Relaxed structures from a DFT study of an O vacancy near the interface of amorphous HfO2 on amorphous InGa3Zn2O8

They can include metastable forms and reference structures, such as a clean host or a free molecule. Learned potentials proposed many of the starting structures, and made any amorphous part.

A periodic cell (Ga60Hf80In20O319Zn40), relaxed in HSE06:
519
Lattice="11 11 0 -11 11 0 0 0 25.96" pbc="T T T"
O -4.741 8.417 -0.002
O 6.279 8.385 0.014
Ga 0.838 4.841 0.148
Ga 0.864 15.88 0.177
O 0.599 1.321 0.378
O 0.637 12.359 0.4
Ga -9.194 9.37 0.565
Ga 1.786 9.36 0.573
O 4.503 5.755 0.721
O -6.678 10.994 0.664
O 4.279 10.991 0.671
O 4.482 16.763 0.734
O 0.552 19.046 0.79
O -0.746 5.845 0.915
O 0.462 8.101 0.852
O -7.558 8.473 0.925
O 3.429 8.467 0.906
O -0.747 16.864 0.943
Zn -6.246 12.899 0.993
Zn 4.748 12.9 0.997
In -1.281 2.45 1.087
In -1.252 13.445 1.115
O -3.289 9.967 1.29
O 7.676 9.989 1.303
O 1.804 5.525 1.62
O -3.836 5.861 1.687
Zn -3.718 11.847 1.698
Zn 7.265 11.872 1.71
O 1.809 16.517 1.68
O -3.829 16.867 1.708
Zn -3.937 7.985 1.76
Zn 7.063 7.972 1.801
In -1.222 9.81 1.829
In 9.745 9.839 1.842
O -10.011 10.361 1.941
O 1.034 10.383 1.957
Ga -6.496 9.791 2.1
Ga 4.488 9.783 2.112
Ga -9.635 12.287 2.128
O -4.796 13.621 2.136
O 6.213 13.637 2.133
Zn -5.301 15.578 2.09
Zn 5.678 15.6 2.062
Ga 0.492 6.771 2.247
Ga 1.394 12.299 2.156
O -7.886 13.026 2.157
O 3.145 13.033 2.202
Ga 0.483 17.782 2.26
O -1.974 18.822 2.339
O 0.545 3.023 2.353
In 3.451 6.785 2.426
O -2.014 7.789 2.359
O 0.579 14.025 2.425
Ga -2.139 5.652 2.535
O -1.66 11.857 2.482
O 9.307 11.884 2.477
O -2.12 14.724 2.55
Ga -2.12 16.603 2.533
In 3.441 17.787 2.467
O -2.094 3.754 2.564
Zn 2.56 3.849 2.632
Zn 2.607 14.855 2.708
O -5.78 8.098 2.86
O 5.211 8.083 2.872
O -5.23 11.065 3.01
O 5.75 11.065 3.005
O 1.699 7.851 3.132
O 1.681 18.867 3.147
O 4.173 4.912 3.321
O -7.69 10.188 3.448
O 4.217 15.93 3.369
O -0.444 5.81 3.525
O 3.32 10.164 3.486
O -0.428 16.793 3.547
Zn -3.459 13.852 3.622
Zn 7.53 13.909 3.615
Ga -9.522 9.674 3.725
Ga 1.485 9.655 3.739
Zn -6.981 12.027 3.688
Zn 4.014 12.007 3.735
Ga 0.068 4.06 3.834
Ga 0.161 15.081 3.915
O -0.716 9.651 3.979
O -0.737 20.665 3.99
O -9.867 11.767 4.067
O 1.16 11.753 4.104
O -2.847 6.074 4.307
O -2.856 17.078 4.266
O 1.81 4.292 4.48
In -1.975 7.982 4.5
Ga 6.716 10.637 4.485
Ga -4.259 10.725 4.518
In -0.925 11.808 4.515
In 10.051 11.794 4.512
In -1.964 18.964 4.494
O 1.895 15.291 4.575
Ga 5.436 7.839 4.736
Ga -5.539 7.93 4.7
O 7.072 8.872 4.687
O -3.91 8.953 4.714
O 3.473 6.926 4.837
O -2.984 12.053 4.948
O 3.445 17.916 4.869
O -0.799 2.955 5.022
O 7.997 11.945 4.966
O -4.451 14.591 5.047
Ga 3.357 5.077 5.058
O -0.758 13.976 5.056
O 6.578 14.582 5.095
Ga 3.458 16.078 5.16
O -7.367 12.982 5.251
O 3.659 12.96 5.307
Ga -3.775 16.184 5.547
Ga -3.827 5.214 5.558
O 1.587 9.294 5.593
O 1.602 20.339 5.578
O -5.13 6.48 5.706
O 5.876 6.4 5.752
O 5.848 11.206 6.004
O -5.144 11.369 5.991
In -9.132 12.275 6.013
Ga 2.761 8.033 6.106
In 1.877 12.25 6.051
Zn -5.984 13.938 6.136
Ga 2.756 19.063 6.097
Zn 5.054 13.895 6.184
O -6.437 8.752 6.285
O 4.572 8.643 6.385
O -1.236 18.901 6.43
O -1.288 7.919 6.452
O -0.199 0.351 6.576
O -0.232 11.346 6.589
O 3.887 4.532 6.726
Zn -0.016 9.353 6.702
Zn 0.008 20.34 6.689
Ga -0.599 3.412 6.784
Ga 7.422 12.073 6.784
Ga -3.544 12.312 6.787
Ga -0.607 14.437 6.826
O 4.078 15.544 6.832
Ga 4.741 10.33 7.148
Ga -6.275 10.438 7.06
O -0.554 5.168 7.224
O -2.971 16.143 7.208
O -0.4 16.183 7.247
O 1.027 2.696 7.302
O -3.137 5.212 7.291
Zn -5.35 7.296 7.398
O -7.99 11.041 7.378
O 3.034 10.993 7.393
O 0.995 13.629 7.352
Zn 5.663 7.137 7.487
O -1.925 2.336 7.597
Ga -1.957 6.646 7.603
O 6.308 13.307 7.588
O -1.979 13.41 7.598
O -4.748 13.486 7.584
Ga -1.852 17.599 7.585
O 2.09 7.354 7.67
O 2.078 18.466 7.696
O 8.305 10.759 7.806
O -2.746 10.858 7.761
Zn 0.796 5.98 8.204
O 7.451 7.631 8.151
O -3.6 7.699 8.193
Ga 9.898 11.654 8.215
Ga -1.163 11.763 8.198
Zn 0.97 16.933 8.231
Ga 3.72 4.704 8.569
O -5.249 10.378 8.564
O 5.8 10.355 8.636
In -3.337 3.614 8.689
O 0.462 9.735 8.651
O 0.419 20.808 8.665
Ga 7.467 9.357 8.848
Ga -3.547 9.472 8.809
Ga 4.227 15.684 8.756
O 4.527 6.41 8.924
O -6.431 6.711 8.878
Ga 2.227 10.295 8.9
Ga -8.803 10.373 8.893
In -3.473 14.825 8.937
Zn 1.827 13.611 9.005
Zn 1.629 2.625 9.052
Zn -5.423 12.448 9.107
O -7.313 13.957 9.1
O -0.834 6.891 9.193
Zn 5.463 12.534 9.211
O 3.797 13.882 9.165
O -0.763 17.882 9.198
Ga 2.844 7.353 9.425
Ga 2.877 18.432 9.428
O 2.195 5.453 9.536
O 3.512 9.104 9.497
O -7.561 9.216 9.599
O 5.997 15.662 9.569
O 2.436 16.484 9.556
O -3.783 13.025 9.947
Ga -0.289 8.664 9.979
O 1.968 11.733 9.974
O -9.059 11.811 9.971
O -1.083 12.038 10.04
Ga -0.259 19.692 10.016
O -2.053 9.336 10.066
O 8.966 9.318 10.115
O 9.92 11.996 10.053
O 7.16 13.074 10.126
In -4.682 6.671 10.184
In -4.452 17.343 10.168
O -2.151 4.164 10.444
O 6.461 8.699 10.442
O -4.579 8.858 10.453
O 1.359 7.832 10.576
Ga 4.925 9.81 10.616
O 1.361 18.814 10.605
Ga -1.464 5.861 10.677
Ga -6.131 9.908 10.657
O -6.181 11.724 10.68
O -2.003 15.116 10.696
Ga -1.321 16.855 10.697
O 1.086 3.163 10.796
O 4.794 11.639 10.752
O 1.28 14.144 10.78
Ga 8.306 11.935 11.001
Ga -2.726 12.073 11.017
O -2.856 6.886 11.145
Zn 0.463 11.351 11.068
In -7.624 13.072 11.11
Zn -10.489 11.481 11.19
In 3.315 12.98 11.224
Ga 1.954 15.871 11.331
O -2.687 17.857 11.273
Ga 1.814 4.823 11.447
O 3.547 4.091 11.626
Ga -3.047 8.863 11.63
Zn 7.293 14.486 11.604
O -0.054 5.357 11.714
Ga 7.959 8.779 11.654
O 0.129 16.326 11.675
O 0.041 9.547 11.812
O 3.563 15.009 11.76
O 0.12 20.61 11.841
O 5.338 6.532 11.853
O -5.899 6.674 11.88
In -0.526 14.068 11.986
In -0.681 3.124 12.1
O -3.307 10.731 12.159
O 7.66 10.693 12.18
O 4.501 9.253 12.309
O -6.455 9.432 12.387
Zn -3.156 14.965 12.447
Ga 4.806 4.987 12.548
Ga 1.144 8.049 12.466
O 8.432 13.084 12.503
Ga 4.785 16.051 12.549
Ga 1.167 19.031 12.494
O -2.584 13.07 12.583
O 2.096 6.358 12.794
O 0.066 12.202 12.778
O 2.147 17.294 12.828
O 0.13 1.309 12.925
O -8.055 12.086 12.876
O 2.919 11.95 12.967
O 6.277 15.117 13.029
Zn 5.728 7.992 13.142
Zn -5.3 8.093 13.168
O -4.885 14.871 13.154
O 1.317 3.813 13.322
O -3.389 8.289 13.323
O -0.394 7.451 13.44
O 7.612 8.296 13.37
Zn -0.646 10.389 13.431
Zn 10.388 10.422 13.449
O -0.357 18.397 13.411
O 1.08 14.575 13.492
Zn 3.535 10.18 13.587
Zn -7.576 10.292 13.573
O -1.548 15.354 13.625
O -1.265 4.2 13.839
Hf 0.226 16.475 13.829
Hf 0.238 5.566 13.888
O 2.112 8.644 14.024
O 2.169 19.613 14.029
Hf 1.796 2.092 14.11
Hf -3.566 11.804 14.054
Hf 7.438 11.804 14.087
Hf 1.587 12.775 14.18
O 4.25 5.286 14.319
O 4.294 16.208 14.383
Zn -2.048 7.565 14.495
Zn -2.038 18.53 14.492
Hf 3.178 6.959 14.677
O -2.079 10.682 14.715
O 8.9 10.683 14.721
Hf 3.176 17.89 14.689
O 5.775 13.031 14.759
O 4.923 7.966 14.924
O -5.259 12.834 14.89
O -6.041 7.847 14.951
O 0.505 10.755 15.018
Hf 5.717 15.006 15.096
O 0.366 21.526 15.109
O -4.797 10.438 15.239
Hf -5.689 14.789 15.184
O 6.108 10.615 15.256
O -2.468 13.141 15.307
O 8.573 13.13 15.337
O 1.626 16.675 15.317
O 1.658 5.739 15.356
O -7.89 10.785 15.419
O -7.787 13.876 15.434
O 3.262 10.62 15.476
O 3.069 13.462 15.513
O -0.914 5.943 15.644
O -3.938 15.895 15.624
O -0.98 16.887 15.556
O -3.695 5.05 15.663
Hf -2.094 15.137 15.746
O 0.708 1.95 15.805
Hf -1.874 4.102 15.823
O 0.513 13.031 15.887
Hf 1.578 9.451 16.142
Hf -1.072 11.837 16.119
Hf 10.017 11.801 16.09
Hf 4.604 11.968 16.112
O -3.048 18.868 16.122
Hf 1.582 20.404 16.147
O -2.939 7.884 16.157
Hf -6.217 11.563 16.274
Hf -4.782 8.704 16.386
Hf 6.16 8.842 16.397
O 2.733 7.711 16.585
O 2.724 18.648 16.579
O -0.024 19.039 16.728
O 0.014 8.112 16.75
O -0.007 4.021 16.989
O -0.081 15.067 16.999
Hf 0.608 17.113 17.021
Hf 0.673 6.189 17.077
O 5.404 14.942 17.09
Hf 1.943 2.988 17.162
Hf 1.836 13.96 17.173
O -5.7 14.969 17.18
O 5.466 7.173 17.534
O -6.189 9.758 17.51
O 10.045 10.344 17.507
O -0.965 10.381 17.527
O -5.475 7.162 17.618
O 5.933 12.181 17.622
O -4.903 12.172 17.696
O -2.583 15.295 17.686
Hf -1.893 19.449 17.727
O -2.522 4.22 17.751
Hf -1.867 8.481 17.806
O -7.427 12.752 17.804
Hf -4.238 16.571 17.81
O -1.368 1.784 17.885
Hf -4.128 5.543 17.866
O 7.452 9.646 17.898
O 4.915 9.696 17.885
O -8.847 10.06 17.893
O 2.128 10.133 17.867
O -1.486 12.837 17.887
O 3.479 12.849 17.906
O 2.179 4.835 18.004
O -3.593 9.579 18.006
O 2.13 15.832 17.978
Hf -7.321 8.068 18.415
Hf 3.688 8.056 18.429
O 1.179 1.839 18.63
O 1.025 12.77 18.624
O -2.745 6.789 18.704
O -2.802 17.82 18.674
Hf 5.263 13.789 18.831
Hf -0.869 3.587 18.898
O -0.23 5.704 18.898
Hf -5.699 13.777 18.855
Hf -0.949 14.651 18.863
O -0.257 16.769 18.885
O 1.67 7.493 18.991
O 1.691 18.55 19.032
Hf 6.386 10.896 19.206
Hf -0.84 11.468 19.248
Hf -4.437 10.991 19.322
Hf 10.052 11.348 19.268
Hf -8.29 11.483 19.294
Hf 2.666 11.475 19.339
O -4.895 15.71 19.484
O 6.151 15.663 19.497
O -0.898 19.426 19.545
O -0.854 8.369 19.58
O 3.835 17.379 19.62
O 3.851 6.418 19.661
O 6.905 13.043 19.805
Hf 1.797 5.605 19.922
O -4.024 13.08 19.868
Hf 1.774 16.641 19.895
O -7.532 9.411 20.019
O -6.312 11.921 19.974
O 4.612 11.913 19.997
O 3.266 9.396 20.08
O -10.2 10.754 20.147
O -2.531 10.804 20.147
O 8.329 10.773 20.107
O 0.806 10.735 20.178
O -2.147 15.518 20.23
O 0.765 3.883 20.348
O -2.081 4.454 20.294
O 0.722 14.925 20.306
O -1.062 2.017 20.437
O -6.825 14.411 20.442
O 4.181 14.429 20.447
Hf -1.572 17.489 20.422
Hf -1.525 6.446 20.459
Hf 0.969 8.736 20.529
O -1.119 13.1 20.471
Hf 0.903 19.751 20.514
O 6.118 9.734 20.937
O -4.776 9.772 20.96
O -8.581 12.521 21.144
O 2.34 12.61 21.144
Hf 4.741 5.305 21.187
Hf 7.535 14.293 21.249
Hf 4.708 16.319 21.194
O 0.418 6.744 21.276
O -2.905 7.664 21.338
Hf -3.364 14.293 21.321
O 0.382 17.791 21.268
O -2.95 18.687 21.328
Hf 0.62 2.234 21.495
Hf 0.557 13.35 21.549
O 2.674 5.585 21.747
O 2.644 16.616 21.73
Hf -6.573 9.063 21.85
Hf -2.82 9.606 21.828
Hf 8.066 9.625 21.811
Hf 4.356 9.036 21.873
O -0.768 20.499 21.913
O -4.396 4.923 22.012
O -5.707 7.188 21.982
O 5.281 7.175 22.011
O -0.668 9.443 21.963
Hf -6.766 13.002 22.028
Hf 4.179 13.004 22.018
O -4.376 15.909 22.014
O 2.289 8.412 22.142
O 2.295 19.457 22.08
O -1.892 16.688 22.445
O -1.885 5.704 22.509
O -6.71 10.966 22.537
O 4.199 10.957 22.532
O -4.758 13.163 22.526
O 6.185 13.158 22.506
O -2.347 2.789 22.878
O -6.763 14.963 22.909
O 4.198 14.978 22.905
Hf -3.774 17.675 22.945
Hf -3.774 6.691 22.956
O -2.289 13.83 22.966
O 0.488 3.409 23.108
Hf 1.633 6.743 23.079
Hf 1.638 17.801 23.058
O 0.441 0.904 23.224
O 0.43 11.961 23.247
O 0.469 14.51 23.151
O -3.838 8.74 23.451
O 7.171 8.708 23.491
O -2.28 10.732 23.497
O 8.641 10.753 23.494
Hf -0.378 21.16 23.728
Hf -1.319 4.291 23.796
Hf -0.279 10.151 23.768
Hf -1.355 15.414 23.894
O 0.32 19.234 23.943
O 0.375 8.194 23.994
O -6.742 8.918 24.007
O 4.258 8.926 24.022
O -7.821 12.698 24.018
O 3.154 12.713 24.04
O 3.097 6.351 24.412
Hf -3.894 13.225 24.43
Hf 7.076 13.227 24.392
O 3.093 17.376 24.393
O 0.285 5.767 24.475
O -5.227 5.98 24.473
O 5.785 5.975 24.466
O 0.313 16.821 24.505
Hf -7.047 10.852 24.566
Hf 3.909 10.862 24.569
Hf 1.277 2.142 24.669
O -4.892 11.32 24.702
O 6.058 11.322 24.69
Hf 1.256 13.205 24.682
O -2.508 17.577 24.707
Hf 4.13 4.485 24.788
O -2.588 6.739 24.752
Hf 4.13 15.505 24.785
O -2.971 3.972 24.981
O -9.042 10.325 24.988
O 1.899 10.294 24.969
Hf -3.483 9.943 25.126
Hf 7.471 9.956 25.147
O -2.986 14.962 25.058
Hf -0.814 7.349 25.378
Hf -6.385 7.47 25.369
Hf 4.626 7.459 25.358
O -5.59 14.016 25.409
O 5.409 14.027 25.406
Hf -0.807 18.38 25.39
O -0.341 3.476 25.503
O 2.313 3.808 25.457
O -1.374 9.426 25.503
O -0.331 14.522 25.549
O 2.324 14.844 25.477
O -1.415 20.418 25.508
Zn -3.763 5.516 25.78
Zn -3.798 16.519 25.807
O -2.772 12.332 25.903
O 8.188 12.342 25.885
